Relaxed structures from a DFT study of these cases:
- tricarbonyl(trimethylenemethane)ruthenium adsorbed on a full inhibitor layer of pyridine (bound by pyridine → C5H4N* + ½ H2; 4.7 per nm²) on bare W(110)
- the reaction Ru(tmm)(CO)3 → C7H5O3Ru* + H* (by C-H scission; Ru(tmm)(CO)3 = tricarbonyl(trimethylenemethane)ruthenium) at a full inhibitor layer of pyridine (bound by pyridine → C5H4N* + ½ H2; 4.7 per nm²) on bare W(110)
- the reaction Ru(tmm)(CO)3 → Ru(tmm)(CO)2* + CO* (Ru(tmm)(CO)3 = tricarbonyl(trimethylenemethane)ruthenium) at a full inhibitor layer of pyridine (bound by pyridine → C5H4N* + ½ H2; 4.7 per nm²) on bare W(110)
- the reaction [C5H4N]* + Ru(tmm)(CO)3 → [C5H4N]Ru(tmm)(CO)2* + CO (Ru(tmm)(CO)3 = tricarbonyl(trimethylenemethane)ruthenium) at a full inhibitor layer of pyridine (bound by pyridine → C5H4N* + ½ H2; 4.7 per nm²) on bare W(110)
- tricarbonyl(trimethylenemethane)ruthenium adsorbed on a full inhibitor layer of pyridine (bound by pyridine → C5H4N* + ½ H2; 4.7 per nm²), less one molecule per cell, on bare W(110)
- the reaction Ru(tmm)(CO)3 → C7H5O3Ru* + H* (by C-H scission; Ru(tmm)(CO)3 = tricarbonyl(trimethylenemethane)ruthenium) at a full inhibitor layer of pyridine (bound by pyridine → C5H4N* + ½ H2; 4.7 per nm²), less one molecule per cell, on bare W(110)
- the reaction [C5H4N]* + Ru(tmm)(CO)3 → [C5H4N]Ru(tmm)(CO)2* + CO (Ru(tmm)(CO)3 = tricarbonyl(trimethylenemethane)ruthenium) at a full inhibitor layer of pyridine (bound by pyridine → C5H4N* + ½ H2; 4.7 per nm²), less one molecule per cell, on bare W(110)
- the reaction Ru(tmm)(CO)3 → Ru(tmm)(CO)2* + CO* (Ru(tmm)(CO)3 = tricarbonyl(trimethylenemethane)ruthenium) at a full inhibitor layer of pyridine (bound by pyridine → C5H4N* + ½ H2; 4.7 per nm²), less one molecule per cell, on bare W(110)

They can include metastable forms and reference structures, such as a clean host or a free molecule. Learned potentials proposed many of the starting structures, and made any amorphous part.

A slab (C42H34N7O3RuW84), relaxed in r2SCAN+rVV10 with the first 42 atoms held:
171
Lattice="12.9382 0 0 -5.9863 11.47 0 0 0 30" pbc="T T F"
W 3.862 0.273 6
W 11.586 0.819 6
W 6.373 1.365 6
W 1.159 1.912 6
W 8.883 2.458 6
W 3.669 3.004 6
W -1.545 3.55 6
W 6.179 4.096 6
W 0.965 4.643 6
W 8.69 5.189 6
W 3.476 5.735 6
W -1.738 6.281 6
W 5.986 6.827 6
W 0.772 7.374 6
W 8.497 7.92 6
W 3.283 8.466 6
W -1.931 9.012 6
W 5.793 9.558 6
W 0.579 10.104 6
W -4.635 10.651 6
W 3.09 11.197 6
W 0 0 8.235
W 7.724 0.546 8.235
W 2.51 1.092 8.235
W 10.235 1.639 8.235
W 5.021 2.185 8.235
W -0.193 2.731 8.235
W 7.531 3.277 8.235
W 2.317 3.823 8.235
W 10.042 4.37 8.235
W 4.828 4.916 8.235
W -0.386 5.462 8.235
W 7.338 6.008 8.235
W 2.124 6.554 8.235
W -3.09 7.101 8.235
W 4.635 7.647 8.235
W -0.579 8.193 8.235
W 7.145 8.739 8.235
W 1.931 9.285 8.235
W -3.283 9.832 8.235
W 4.441 10.378 8.235
W -0.772 10.924 8.235
W 6.216 4.073 10.424
W -1.912 9.01 10.437
W 3.861 0.265 10.499
W 11.577 0.819 10.47
W 6.368 1.36 10.476
W 1.168 1.895 10.456
W 8.881 2.448 10.464
W 3.649 2.992 10.485
W -1.548 3.557 10.471
W 0.976 4.651 10.473
W 8.707 5.185 10.458
W 3.483 5.733 10.467
W -1.736 6.285 10.475
W 5.982 6.83 10.483
W 0.768 7.391 10.458
W 8.489 7.92 10.47
W 3.286 8.459 10.498
W 5.789 9.551 10.459
W 0.581 10.123 10.467
W -4.64 10.646 10.493
W 3.113 11.187 10.474
W -0.196 2.806 12.644
W 7.544 3.303 12.62
W 10.034 4.383 12.61
W 4.891 4.892 12.593
W -0.597 8.239 12.61
W 7.817 0.553 12.667
W 10.247 1.667 12.737
W 5.025 2.206 12.652
W 2.255 3.858 12.693
W -0.394 5.489 12.658
W 7.334 5.97 12.678
W 2.064 6.604 12.701
W -3.136 7.173 12.651
W 4.618 7.644 12.733
W 7.132 8.724 12.705
W 1.874 9.317 12.682
W -3.272 9.861 12.661
W 4.479 10.396 12.718
W -0.791 10.941 12.677
W 6.926 11.399 12.674
W 2.469 1.118 12.809
C 6.857 1.738 14.186
C 3.976 5.787 14.249
C -1.451 6.968 14.19
N 2.652 5.276 14.288
N -2.106 5.689 14.259
N 5.693 0.919 14.376
C 2.91 2.255 14.4
C -3.825 10.69 14.535
C 2.371 10.215 14.581
N -4.995 11.445 14.593
C -0.897 2.728 14.679
C 7.603 6.752 14.673
N 3.744 10.355 14.729
N 10.796 2.135 14.768
N 7.32 8.093 14.765
C 1.683 6.035 14.957
H 8.14 3.201 15.086
H 0.754 5.507 15.144
C 4.376 6.838 15.11
C 7.249 2.598 15.251
H 5.423 6.907 15.348
C -1.128 7.611 15.426
H -0.588 8.55 15.35
O 3.033 2.63 15.516
H 9.999 4.26 15.522
C -2.43 5.211 15.516
C 5.167 0.878 15.644
H 0.511 10.296 15.631
H -2.367 9.678 15.732
C 1.585 10.361 15.738
H 4.35 0.188 15.769
C 0.534 0.408 15.801
H -0.418 0.895 15.781
H 0.677 3.605 15.838
H 7.921 4.988 15.838
C -3.214 10.349 15.771
H 9.232 1.441 15.917
C 10.193 1.93 15.948
C -0.315 3.174 15.874
C 7.745 6.05 15.877
C 7.162 8.689 15.944
H 6.92 9.734 15.915
C 4.291 10.532 15.936
C 2.102 6.988 15.976
H 5.363 10.63 15.961
C 3.428 7.369 16.065
H 1.323 7.583 16.427
C 6.627 2.593 16.469
C -1.47 7.098 16.639
H 3.708 8.233 16.646
C 5.584 1.668 16.673
C -2.153 5.864 16.671
C 1.17 0.16 16.987
C 2.147 10.568 16.988
C -3.676 10.814 16.977
C 10.765 2.341 17.144
C -0.944 2.988 17.101
C 7.616 6.674 17.111
C 7.307 8.023 17.149
C 3.535 10.634 17.09
H 6.953 3.245 17.267
H 5.079 1.587 17.627
H -2.462 5.413 17.604
H -1.234 7.625 17.555
H 0.745 0.546 17.904
C 2.205 4.367 17.916
H -3.189 10.528 17.904
H 1.517 10.677 17.864
H -0.47 3.326 18.013
H 7.728 6.105 18.025
H 4.037 10.801 18.034
H 10.245 2.153 18.075
O 1.917 3.266 18.103
C 4.593 5.393 18.136
Ru 2.868 6.11 18.147
H 7.177 8.563 18.079
O 5.594 4.865 18.362
H 0.787 8.068 18.575
H 3.085 8.891 18.863
C 1.069 7.149 19.078
H 0.26 6.487 19.362
C 3.332 7.965 19.364
C 2.27 7.148 19.846
H 4.292 7.927 19.865
C 2.68 5.858 20.315
H 1.921 5.14 20.605
H 3.63 5.767 20.828

A slab (C37H30N6O3RuW84), relaxed in r2SCAN+rVV10 with the first 42 atoms held:
161
Lattice="12.9382 0 0 -5.9863 11.47 0 0 0 30" pbc="T T F"
W 3.862 0.273 6
W 11.586 0.819 6
W 6.373 1.365 6
W 1.159 1.912 6
W 8.883 2.458 6
W 3.669 3.004 6
W -1.545 3.55 6
W 6.179 4.096 6
W 0.965 4.643 6
W 8.69 5.189 6
W 3.476 5.735 6
W -1.738 6.281 6
W 5.986 6.827 6
W 0.772 7.374 6
W 8.497 7.92 6
W 3.283 8.466 6
W -1.931 9.012 6
W 5.793 9.558 6
W 0.579 10.104 6
W -4.635 10.651 6
W 3.09 11.197 6
W 0 0 8.235
W 7.724 0.546 8.235
W 2.51 1.092 8.235
W 10.235 1.639 8.235
W 5.021 2.185 8.235
W -0.193 2.731 8.235
W 7.531 3.277 8.235
W 2.317 3.823 8.235
W 10.042 4.37 8.235
W 4.828 4.916 8.235
W -0.386 5.462 8.235
W 7.338 6.008 8.235
W 2.124 6.554 8.235
W -3.09 7.101 8.235
W 4.635 7.647 8.235
W -0.579 8.193 8.235
W 7.145 8.739 8.235
W 1.931 9.285 8.235
W -3.283 9.832 8.235
W 4.441 10.378 8.235
W -0.772 10.924 8.235
W 3.664 3.031 10.441
W 6.188 4.058 10.45
W 0.976 4.631 10.447
W 3.12 11.178 10.445
W 3.863 0.286 10.489
W 11.589 0.807 10.488
W 6.391 1.361 10.498
W 1.157 1.902 10.479
W 8.874 2.445 10.476
W -1.546 3.547 10.485
W 8.681 5.181 10.487
W 3.472 5.742 10.462
W -1.746 6.281 10.466
W 5.993 6.828 10.48
W 0.764 7.389 10.464
W 8.505 7.939 10.467
W 3.298 8.467 10.482
W -1.907 9.011 10.466
W 5.814 9.543 10.454
W 0.585 10.109 10.482
W -4.623 10.631 10.458
W 2.502 1.121 12.63
W 2.266 3.854 12.649
W 4.856 4.946 12.646
W -0.391 5.467 12.629
W 7.294 6.002 12.608
W -3.099 7.122 12.646
W 12.92 0 12.655
W 7.857 0.524 12.692
W 10.257 1.658 12.667
W 4.892 2.256 12.668
W -0.185 2.808 12.681
W 9.974 4.392 12.669
W 2.12 6.601 12.652
W 4.631 7.664 12.66
W -0.582 8.202 12.661
W 7.108 8.704 12.721
W 1.888 9.268 12.695
W -3.246 9.866 12.709
W 4.455 10.372 12.68
W -0.826 10.912 12.678
W 7.515 3.288 12.755
N 5.507 0.901 14.238
C 6.782 1.554 14.189
N 2.564 5.248 14.338
N -2.666 5.789 14.344
C 3.845 5.913 14.265
C -1.365 6.423 14.274
C -0.278 1.187 14.431
N 11.485 1.966 14.443
C 2.383 10.273 14.569
C -3.944 9.493 14.701
N 3.735 10.555 14.699
C 4.405 1.634 14.781
N 7.669 9.139 14.773
C 7.095 2.687 15.024
H 3.58 1.007 15.118
C 4.264 6.63 15.437
C -0.929 7.13 15.447
H 5.257 7.064 15.415
H 0.058 7.582 15.427
H 8.084 2.744 15.464
C 4.709 2.852 15.515
H 10.26 3.301 15.474
H 0.942 4.672 15.511
C 1.858 5.254 15.527
H 8.6 5.307 15.487
C 9.549 5.835 15.524
H 1.415 0.59 15.618
C 0.511 1.19 15.62
C 11.157 2.701 15.563
H 0.529 10.137 15.635
C 5.987 3.312 15.693
C 1.593 10.316 15.734
H 5.972 8.829 15.898
C 7.024 9.078 15.946
C -3.264 9.741 15.909
H -2.212 9.995 15.864
C 4.274 10.865 15.89
H 5.331 11.097 15.895
H 3.869 3.375 15.96
H 6.151 4.196 16.302
C 2.29 5.929 16.627
C -2.922 6.458 16.638
C 3.513 6.652 16.579
C -1.67 7.131 16.597
C -1.057 2.639 16.716
C 0.12 1.855 16.753
C 2.155 10.589 16.97
C 3.519 10.882 17.046
C 7.654 9.352 17.146
C -3.928 9.684 17.122
O 4.973 0.158 17.493
H 1.698 5.89 17.532
H 9.415 6.45 17.537
H 3.874 7.168 17.461
H -1.294 7.628 17.484
H -1.392 3.205 17.575
H 0.715 1.797 17.658
H 1.545 10.598 17.865
O 8.707 3.053 17.975
H -3.397 9.9 18.044
H 3.995 11.135 17.985
H 7.091 9.307 18.069
C 5.469 0.912 18.196
C 7.764 2.67 18.499
O 4.458 4.474 18.922
C 5.137 3.573 19.114
Ru 6.251 2.069 19.505
H 0.946 10.954 20.525
C 7.307 0.486 20.692
H 8.385 0.595 20.709
H 4.677 0.294 21.099
C 5.099 1.279 21.257
C 6.511 1.398 21.455
C 7.005 2.739 21.506
H 8.075 2.899 21.542
H 4.445 2.009 21.717
H 6.393 3.502 21.971

A slab (C37H30N6O3RuW84), relaxed in r2SCAN+rVV10 with the first 42 atoms held:
161
Lattice="12.9382 0 0 -5.9863 11.47 0 0 0 30" pbc="T T F"
W 3.862 0.273 6
W 11.586 0.819 6
W 6.373 1.365 6
W 1.159 1.912 6
W 8.883 2.458 6
W 3.669 3.004 6
W -1.545 3.55 6
W 6.179 4.096 6
W 0.965 4.643 6
W 8.69 5.189 6
W 3.476 5.735 6
W -1.738 6.281 6
W 5.986 6.827 6
W 0.772 7.374 6
W 8.497 7.92 6
W 3.283 8.466 6
W -1.931 9.012 6
W 5.793 9.558 6
W 0.579 10.104 6
W -4.635 10.651 6
W 3.09 11.197 6
W 0 0 8.235
W 7.724 0.546 8.235
W 2.51 1.092 8.235
W 10.235 1.639 8.235
W 5.021 2.185 8.235
W -0.193 2.731 8.235
W 7.531 3.277 8.235
W 2.317 3.823 8.235
W 10.042 4.37 8.235
W 4.828 4.916 8.235
W -0.386 5.462 8.235
W 7.338 6.008 8.235
W 2.124 6.554 8.235
W -3.09 7.101 8.235
W 4.635 7.647 8.235
W -0.579 8.193 8.235
W 7.145 8.739 8.235
W 1.931 9.285 8.235
W -3.283 9.832 8.235
W 4.441 10.378 8.235
W -0.772 10.924 8.235
W 3.663 3.03 10.446
W 0.975 4.633 10.442
W 3.123 11.172 10.435
W 3.869 0.288 10.495
W 11.584 0.804 10.485
W 6.397 1.361 10.496
W 1.157 1.9 10.471
W 8.882 2.445 10.463
W -1.545 3.549 10.481
W 6.181 4.059 10.469
W 8.68 5.182 10.487
W 3.474 5.738 10.47
W -1.746 6.286 10.465
W 5.993 6.823 10.489
W 0.763 7.393 10.462
W 8.504 7.939 10.473
W 3.298 8.462 10.481
W -1.906 9.017 10.473
W 5.811 9.54 10.458
W 0.579 10.11 10.479
W -4.624 10.627 10.457
W 7.851 0.513 12.64
W 2.476 1.129 12.622
W 2.241 3.854 12.634
W -0.393 5.471 12.625
W 7.304 6.018 12.62
W 2.115 6.599 12.642
W -3.093 7.124 12.648
W 6.921 11.454 12.642
W 10.261 1.648 12.661
W 4.861 2.251 12.71
W -0.193 2.805 12.674
W 9.972 4.393 12.668
W 4.875 4.925 12.704
W 4.639 7.646 12.657
W -0.576 8.213 12.663
W 7.108 8.697 12.738
W 1.897 9.267 12.701
W -3.239 9.879 12.714
W 4.451 10.368 12.699
W -0.826 10.932 12.706
W 7.543 3.309 12.762
C 6.888 1.49 14.206
C 3.789 5.991 14.247
N 5.58 0.942 14.312
N 2.543 5.245 14.321
N -2.668 5.789 14.343
C -1.362 6.411 14.273
C -0.25 1.166 14.413
N 11.522 1.964 14.433
C 2.434 10.133 14.62
C -3.927 9.517 14.711
N 3.767 10.471 14.749
C 4.581 1.82 14.806
N 7.692 9.142 14.787
C 4.938 3.242 14.867
C 7.295 2.659 14.961
C 6.314 3.635 15.16
H 3.731 1.394 15.326
H 4.163 3.856 15.306
H 8.282 2.723 15.393
H 10.375 3.376 15.447
C 4.196 6.68 15.442
C -0.922 7.124 15.443
H 5.172 7.15 15.428
H 0.075 7.554 15.425
C 11.248 2.74 15.541
H 0.942 4.61 15.491
C 1.834 5.227 15.511
H 8.561 5.395 15.467
C 9.529 5.887 15.509
H 1.463 0.567 15.571
C 0.568 1.181 15.584
H 6.493 4.548 15.718
H 0.582 9.948 15.684
C 1.639 10.168 15.782
H 6.005 8.806 15.922
C -3.25 9.785 15.917
H -2.203 10.061 15.866
C 4.293 10.826 15.93
H 5.34 11.101 15.93
C 7.052 9.075 15.963
C 2.239 5.909 16.615
C -2.947 6.526 16.617
C 3.447 6.661 16.583
C -1.674 7.161 16.584
C 0.215 1.874 16.711
C -0.943 2.687 16.679
C 2.184 10.5 17.01
C -3.91 9.723 17.132
C 3.537 10.841 17.088
C 7.68 9.365 17.16
H -1.236 3.286 17.532
H 1.641 5.847 17.516
H 9.36 6.581 17.495
H 3.794 7.175 17.472
H -1.298 7.664 17.468
H 0.829 1.827 17.603
H 8.732 2.054 17.554
H 9.28 3.813 17.571
O 5.07 1.705 17.899
O 6.542 6.189 17.882
H 1.56 10.509 17.899
H 4.003 11.129 18.023
C 8.852 2.976 18.11
H 7.121 9.305 18.085
H -3.384 9.955 18.052
C 5.796 2.426 18.411
C 6.695 5.187 18.417
Ru 7.059 3.545 19.323
C 9.029 2.91 19.526
H 8.153 0.931 19.662
H 9.475 5.024 19.7
C 8.287 1.874 20.178
C 9.025 4.173 20.197
C 5.978 3.885 20.864
H 8.284 1.833 21.26
H 9.04 4.19 21.28
O 5.364 4.08 21.811

A slab (C30H24N6W84), relaxed in r2SCAN+rVV10 with the first 42 atoms held:
144
Lattice="12.9382 0 0 -5.9863 11.47 0 0 0 25" pbc="T T F"
W 3.862 0.273 6
W 11.586 0.819 6
W 6.373 1.365 6
W 1.159 1.912 6
W 8.883 2.458 6
W 3.669 3.004 6
W -1.545 3.55 6
W 6.179 4.096 6
W 0.965 4.643 6
W 8.69 5.189 6
W 3.476 5.735 6
W -1.738 6.281 6
W 5.986 6.827 6
W 0.772 7.374 6
W 8.497 7.92 6
W 3.283 8.466 6
W -1.931 9.012 6
W 5.793 9.558 6
W 0.579 10.104 6
W -4.635 10.651 6
W 3.09 11.197 6
W 0 0 8.235
W 7.724 0.546 8.235
W 2.51 1.092 8.235
W 10.235 1.639 8.235
W 5.021 2.185 8.235
W -0.193 2.731 8.235
W 7.531 3.277 8.235
W 2.317 3.823 8.235
W 10.042 4.37 8.235
W 4.828 4.916 8.235
W -0.386 5.462 8.235
W 7.338 6.008 8.235
W 2.124 6.554 8.235
W -3.09 7.101 8.235
W 4.635 7.647 8.235
W -0.579 8.193 8.235
W 7.145 8.739 8.235
W 1.931 9.285 8.235
W -3.283 9.832 8.235
W 4.441 10.378 8.235
W -0.772 10.924 8.235
W 3.664 3.03 10.448
W 0.974 4.632 10.443
W 3.124 11.173 10.433
W 3.87 0.289 10.497
W 11.586 0.805 10.484
W 6.396 1.361 10.5
W 1.157 1.901 10.471
W 8.88 2.445 10.465
W -1.547 3.549 10.48
W 6.181 4.058 10.472
W 8.68 5.182 10.488
W 3.474 5.738 10.47
W -1.747 6.286 10.463
W 5.993 6.822 10.488
W 0.762 7.393 10.459
W 8.504 7.94 10.473
W 3.298 8.462 10.479
W -1.906 9.016 10.473
W 5.812 9.541 10.457
W 0.579 10.109 10.48
W -4.623 10.628 10.458
W 7.858 0.509 12.646
W 2.476 1.129 12.621
W 2.241 3.854 12.635
W -0.392 5.471 12.621
W 7.302 6.019 12.62
W 2.116 6.6 12.64
W -3.098 7.127 12.647
W 6.92 11.462 12.649
W 10.26 1.651 12.656
W 4.862 2.257 12.719
W -0.194 2.805 12.675
W 9.975 4.394 12.666
W 4.874 4.928 12.705
W 4.635 7.648 12.654
W -0.58 8.211 12.662
W 7.105 8.701 12.733
W 1.891 9.265 12.693
W -3.24 9.881 12.716
W 4.451 10.37 12.69
W -0.83 10.932 12.704
W 7.543 3.307 12.768
C 6.882 1.49 14.202
C 3.79 5.999 14.246
N 5.576 0.936 14.311
N 2.545 5.251 14.321
N -2.656 5.796 14.336
C -1.355 6.429 14.264
C -0.268 1.176 14.421
N 11.501 1.969 14.432
C 2.418 10.148 14.606
C -3.934 9.523 14.71
N 3.75 10.486 14.735
C 4.58 1.81 14.815
N 7.681 9.161 14.778
C 4.939 3.232 14.88
C 7.294 2.644 14.98
C 6.314 3.614 15.193
H 3.724 1.379 15.322
H 4.164 3.849 15.312
H 8.273 2.686 15.436
H 10.33 3.369 15.439
C 4.193 6.697 15.437
C -0.914 7.135 15.435
H 5.163 7.181 15.413
H 0.08 7.573 15.415
C 11.206 2.74 15.538
H 0.952 4.607 15.499
C 1.842 5.228 15.515
H 8.602 5.346 15.478
C 9.556 5.863 15.513
H 1.437 0.589 15.597
C 0.537 1.195 15.602
H 0.565 9.962 15.665
H 6.49 4.515 15.773
C 1.622 10.182 15.766
H 5.979 8.855 15.897
C 7.032 9.102 15.948
C -3.26 9.774 15.922
H -2.208 10.035 15.877
C 4.273 10.843 15.918
H 5.32 11.12 15.918
C 2.248 5.912 16.618
C -2.918 6.495 16.623
C 3.449 6.674 16.581
C -1.658 7.154 16.583
C 0.165 1.882 16.726
C -0.999 2.689 16.685
C 2.164 10.512 16.996
C -3.926 9.711 17.132
C 3.515 10.857 17.073
C 7.656 9.375 17.15
H -1.305 3.288 17.533
H 1.655 5.844 17.521
H 9.411 6.51 17.517
H 3.79 7.198 17.467
H -1.279 7.651 17.468
H 0.769 1.836 17.626
H 1.541 10.528 17.884
H 3.976 11.152 18.007
H 7.09 9.331 18.072
H -3.403 9.925 18.059

A slab (C37H30N6O3RuW84), relaxed in r2SCAN+rVV10 with the first 42 atoms held:
161
Lattice="12.9382 0 0 -5.9863 11.47 0 0 0 30" pbc="T T F"
W 3.862 0.273 6
W 11.586 0.819 6
W 6.373 1.365 6
W 1.159 1.912 6
W 8.883 2.458 6
W 3.669 3.004 6
W -1.545 3.55 6
W 6.179 4.096 6
W 0.965 4.643 6
W 8.69 5.189 6
W 3.476 5.735 6
W -1.738 6.281 6
W 5.986 6.827 6
W 0.772 7.374 6
W 8.497 7.92 6
W 3.283 8.466 6
W -1.931 9.012 6
W 5.793 9.558 6
W 0.579 10.104 6
W -4.635 10.651 6
W 3.09 11.197 6
W 0 0 8.235
W 7.724 0.546 8.235
W 2.51 1.092 8.235
W 10.235 1.639 8.235
W 5.021 2.185 8.235
W -0.193 2.731 8.235
W 7.531 3.277 8.235
W 2.317 3.823 8.235
W 10.042 4.37 8.235
W 4.828 4.916 8.235
W -0.386 5.462 8.235
W 7.338 6.008 8.235
W 2.124 6.554 8.235
W -3.09 7.101 8.235
W 4.635 7.647 8.235
W -0.579 8.193 8.235
W 7.145 8.739 8.235
W 1.931 9.285 8.235
W -3.283 9.832 8.235
W 4.441 10.378 8.235
W -0.772 10.924 8.235
W 1.145 1.912 10.45
W 6.187 4.055 10.446
W 0.986 4.624 10.443
W 5.79 9.559 10.449
W 0.592 10.094 10.442
W 3.868 0.282 10.479
W 11.571 0.808 10.496
W 6.369 1.347 10.511
W 8.882 2.445 10.474
W 3.673 2.992 10.475
W -1.545 3.554 10.484
W 8.694 5.204 10.474
W 3.471 5.724 10.46
W -1.74 6.287 10.47
W 5.993 6.835 10.47
W 0.774 7.383 10.464
W 8.508 7.951 10.467
W 3.299 8.463 10.49
W -1.915 9.017 10.49
W -4.621 10.636 10.457
W 3.092 11.18 10.475
W 2.565 1.123 12.615
W 7.561 3.359 12.642
W 4.854 4.905 12.606
W -0.382 5.462 12.637
W 7.291 6.02 12.583
W 4.622 7.654 12.638
W 6.922 11.457 12.628
W 7.725 0.565 12.686
W 10.265 1.662 12.667
W -0.169 2.794 12.662
W 2.287 3.81 12.682
W 9.97 4.412 12.666
W 2.122 6.561 12.656
W -3.096 7.147 12.708
W -0.555 8.19 12.653
W 7.094 8.724 12.686
W -3.258 9.807 12.721
W 4.441 10.379 12.736
W -0.782 10.902 12.713
W 5.045 2.156 12.792
W 1.912 9.277 12.757
H 0.149 9.49 13.818
C 4.04 0.52 14.221
C 3.877 5.919 14.225
N 2.618 5.211 14.337
C -1.332 6.282 14.349
H 2.86 0.407 14.354
C -0.273 1.091 14.442
C 7.585 1.794 14.442
N 11.574 1.977 14.415
N 6.465 2.649 14.44
N -2.679 5.777 14.368
C -3.882 9.021 14.621
N 7.681 8.882 14.726
C 2.637 9.787 14.752
N 3.915 10.28 14.82
H 10.522 3.505 15.358
H 5.412 4.183 15.38
C 4.36 6.548 15.42
H 5.339 7.007 15.366
C 11.337 2.81 15.487
C 6.269 3.531 15.485
H 8.567 5.267 15.471
C 4.453 0.959 15.56
H 9.269 1.165 15.625
C 8.423 1.837 15.599
H 1.104 4.491 15.569
C 2.002 5.1 15.567
C 9.582 5.635 15.567
C -0.786 6.683 15.614
H 0.216 7.094 15.619
H 1.265 0.284 15.728
C 0.45 0.999 15.668
H -2.057 9.037 15.741
H 0.12 11.078 15.733
C -3.135 8.955 15.802
H 6 8.686 15.889
C 7.079 8.733 15.906
H 5.515 10.958 15.93
H 2.706 2.163 15.976
H 0.987 9.118 15.958
C 1.986 9.536 15.973
C 4.512 10.558 15.988
C 5.612 0.443 16.213
C 3.684 1.88 16.355
C 7.062 3.541 16.596
C 3.7 6.448 16.612
H 6.286 1.127 16.703
C -0.916 2.707 16.659
C 8.167 2.661 16.661
C 2.499 5.691 16.687
C 0.12 1.755 16.764
H 4.211 2.703 16.825
C -2.759 5.885 16.758
C -1.437 6.421 16.786
C -3.761 8.742 17.027
C 7.792 8.644 17.087
C 2.593 9.816 17.187
C 3.881 10.348 17.199
H 6.83 4.224 17.404
H 8.808 2.644 17.535
H -1.173 3.363 17.481
H 4.114 6.902 17.505
H 1.98 5.557 17.628
Ru 4.011 0.119 17.673
H 0.671 1.651 17.689
H 9.622 5.723 17.672
H -0.96 6.641 17.733
H -3.17 8.625 17.925
H 7.27 8.509 18.026
H 2.063 9.625 18.114
H 4.394 10.596 18.12
C -1.132 9.996 18.283
C -3.661 11.34 18.553
O -0.506 9.103 18.659
C 4.77 1.25 18.949
O -4.617 11.165 19.173
O 5.215 1.929 19.765

A slab (C37H30N6O3RuW84), relaxed in r2SCAN+rVV10 with the first 42 atoms held:
161
Lattice="12.9382 0 0 -5.9863 11.47 0 0 0 30" pbc="T T F"
W 3.862 0.273 6
W 11.586 0.819 6
W 6.373 1.365 6
W 1.159 1.912 6
W 8.883 2.458 6
W 3.669 3.004 6
W -1.545 3.55 6
W 6.179 4.096 6
W 0.965 4.643 6
W 8.69 5.189 6
W 3.476 5.735 6
W -1.738 6.281 6
W 5.986 6.827 6
W 0.772 7.374 6
W 8.497 7.92 6
W 3.283 8.466 6
W -1.931 9.012 6
W 5.793 9.558 6
W 0.579 10.104 6
W -4.635 10.651 6
W 3.09 11.197 6
W 0 0 8.235
W 7.724 0.546 8.235
W 2.51 1.092 8.235
W 10.235 1.639 8.235
W 5.021 2.185 8.235
W -0.193 2.731 8.235
W 7.531 3.277 8.235
W 2.317 3.823 8.235
W 10.042 4.37 8.235
W 4.828 4.916 8.235
W -0.386 5.462 8.235
W 7.338 6.008 8.235
W 2.124 6.554 8.235
W -3.09 7.101 8.235
W 4.635 7.647 8.235
W -0.579 8.193 8.235
W 7.145 8.739 8.235
W 1.931 9.285 8.235
W -3.283 9.832 8.235
W 4.441 10.378 8.235
W -0.772 10.924 8.235
W 0.991 4.618 10.434
W -1.732 6.268 10.448
W 5.792 9.568 10.443
W 0.582 10.1 10.448
W 3.87 0.28 10.485
W 11.574 0.814 10.49
W 6.365 1.355 10.522
W 1.15 1.904 10.455
W 8.877 2.451 10.478
W 3.669 2.995 10.481
W -1.544 3.545 10.478
W 6.175 4.077 10.486
W 8.695 5.203 10.492
W 3.474 5.731 10.467
W 5.988 6.835 10.473
W 0.767 7.388 10.457
W 8.495 7.933 10.466
W 3.288 8.47 10.476
W -1.925 9.013 10.5
W -4.611 10.637 10.458
W 3.092 11.187 10.468
W 2.588 1.103 12.633
W 2.328 3.819 12.643
W 4.85 4.942 12.645
W -0.357 5.45 12.599
W 2.085 6.586 12.623
W 4.592 7.642 12.617
W 7.112 8.758 12.639
W 6.94 11.44 12.642
W 7.734 0.56 12.684
W 10.277 1.651 12.668
W -0.154 2.782 12.654
W 7.575 3.378 12.668
W 10.001 4.393 12.676
W 7.288 6.023 12.658
W -3.011 7.12 12.693
W -0.576 8.207 12.665
W 1.905 9.314 12.744
W -3.326 9.769 12.679
W 4.455 10.36 12.708
W -0.83 10.912 12.731
W 5.07 2.17 12.808
H 0.142 9.524 13.808
C 3.746 6.334 14.244
C 4.09 0.573 14.275
N 2.892 5.179 14.26
C -1.263 6.348 14.307
N 7.722 7.38 14.317
C -4.132 8.333 14.27
H 2.906 0.557 14.414
C -0.259 1.091 14.445
N 11.577 1.959 14.416
N -2.556 5.715 14.362
C 7.613 1.77 14.45
N 6.5 2.635 14.453
C 2.643 9.834 14.738
N 3.965 10.207 14.782
H 10.499 3.464 15.358
H 1.643 3.922 15.366
H 5.442 4.155 15.412
C 11.332 2.793 15.486
C 6.311 3.511 15.505
C 2.337 4.751 15.461
H 8.773 5.091 15.526
H 6.344 6.366 15.487
C -0.716 6.809 15.548
C 3.987 6.949 15.516
H 0.281 7.235 15.523
C 7.083 7.154 15.522
H 4.589 7.85 15.532
C -3.789 8.977 15.504
H -2.916 9.633 15.525
C 4.496 0.976 15.625
H 9.281 1.102 15.638
C 8.447 1.791 15.611
C 9.734 5.588 15.577
H 1.295 0.316 15.728
C 0.473 1.023 15.667
H 5.691 10.603 15.84
H 0.174 11.112 15.764
C 4.641 10.354 15.931
H 0.981 9.282 15.985
C 2.01 9.62 15.974
H 2.752 2.159 16.096
C 5.654 0.451 16.271
C 3.735 1.876 16.453
C 7.112 3.518 16.609
C 8.207 2.624 16.671
C -0.909 2.718 16.652
C 2.622 5.332 16.651
C -2.642 5.993 16.742
C 3.473 6.467 16.683
C -1.357 6.601 16.735
C 7.378 7.834 16.658
C -4.495 8.765 16.652
H 6.312 1.125 16.794
C 0.143 1.784 16.758
H 4.267 2.684 16.944
C 2.676 9.822 17.173
C 4.02 10.192 17.158
H 6.89 4.198 17.423
H 8.847 2.599 17.545
H -1.174 3.377 17.469
H 2.162 4.944 17.55
H 3.671 6.979 17.616
H 6.83 7.611 17.566
H -4.198 9.259 17.564
Ru 4.013 0.061 17.671
H 0.699 1.694 17.681
H 9.753 5.847 17.667
H -0.886 6.882 17.666
H 2.153 9.671 18.112
H 4.586 10.343 18.068
C -1.206 9.87 18.212
C -3.668 11.345 18.535
O -0.578 8.993 18.624
C 4.803 1.067 19.035
O -4.631 11.233 19.163
O 5.278 1.676 19.889
